Relaxed surfaces of Eu2Si (Pnma)

Miller indices refer to the conventional cell with roughly a = 7.8 Å, b = 5.0 Å, c = 9.4 Å. A slab's termination, or an adsorbate's site, needn't be the most stable one. Unless it was free, the lattice is the bulk crystal's, which may come from another functional.

A (001) slab (8 Eu and 4 Si atoms, net moment 56 μB), relaxed in RPBE:
12
Lattice="4.9188 0 0 0 7.8578 0 0 0 23.4827" pbc="T T F"
Eu 1.23 3.731 7.838
Eu 3.689 6.823 8.451
Si 3.689 2.06 8.657
Eu 1.23 1.161 10.212
Si 1.23 5.902 10.258
Eu 3.689 3.895 11.081
Eu 3.689 7.824 12.402
Si 1.23 1.973 13.225
Eu 1.23 5.09 13.271
Si 3.689 5.988 14.826
Eu 3.689 2.894 15.031
Eu 1.23 7.66 15.645

A (001) slab with C added as an adsorbate (1 C, 8 Eu and 4 Si atoms, net moment 56.1 μB), relaxed in RPBE with the first 6 atoms held:
13
Lattice="4.9188 0 0 0 7.8578 0 0 0 23.4827" pbc="T T F"
Eu 1.23 3.731 6.588
Eu 3.689 6.823 7.201
Si 3.689 2.06 7.407
Eu 1.23 1.161 8.962
Si 1.23 5.902 9.008
Eu 3.689 3.895 9.831
Eu 3.69 0.067 11.312
Si 1.23 2.11 11.886
Eu 1.23 5.131 12.044
Eu 3.69 2.762 13.757
Si 3.689 6.063 13.846
C 3.69 0.046 13.903
Eu 1.23 0.127 14.426

A (001) slab with O added as an adsorbate (8 Eu, 1 O and 4 Si atoms, net moment 56 μB), relaxed in RPBE with the first 6 atoms held:
13
Lattice="4.9188 0 0 0 7.8578 0 0 0 23.4827" pbc="T T F"
Eu 1.23 3.731 6.588
Eu 3.689 6.823 7.201
Si 3.689 2.06 7.407
Eu 1.23 1.161 8.962
Si 1.23 5.902 9.008
Eu 3.689 3.895 9.831
Eu 3.689 7.745 11.066
Si 1.23 1.956 11.861
Eu 1.23 5.155 11.991
Si 3.689 6.011 13.544
O 1.23 2.182 13.684
Eu 3.689 2.882 13.713
Eu 1.23 7.737 14.339

A (001) slab with O added as an adsorbate (8 Eu, 1 O and 4 Si atoms, net moment 56 μB), relaxed in RPBE with the first 6 atoms held:
13
Lattice="4.9188 0 0 0 7.8578 0 0 0 23.4827" pbc="T T F"
Eu 1.23 3.731 6.588
Eu 3.689 6.823 7.201
Si 3.689 2.06 7.407
Eu 1.23 1.161 8.962
Si 1.23 5.902 9.008
Eu 3.689 3.895 9.831
Eu 3.689 0.031 11.24
Si 1.227 2.094 11.904
Eu 1.23 5.13 12.064
Si 3.688 6.164 13.668
Eu 3.687 2.694 13.8
O 3.687 0.178 14.006
Eu 1.228 7.804 14.339

A (001) slab with N added as an adsorbate (8 Eu, 1 N and 4 Si atoms, net moment 55.3 μB), relaxed in RPBE with the first 6 atoms held:
13
Lattice="4.9188 0 0 0 7.8578 0 0 0 23.4827" pbc="T T F"
Eu 1.23 3.731 6.588
Eu 3.689 6.823 7.201
Si 3.689 2.06 7.407
Eu 1.23 1.161 8.962
Si 1.23 5.902 9.008
Eu 3.689 3.895 9.831
Eu 3.689 7.679 11.028
Si 1.229 1.904 11.842
Eu 1.229 5.012 12.124
Si 3.689 6.044 13.549
N 1.229 2.265 13.611
Eu 3.688 2.884 13.785
Eu 1.229 7.824 14.288
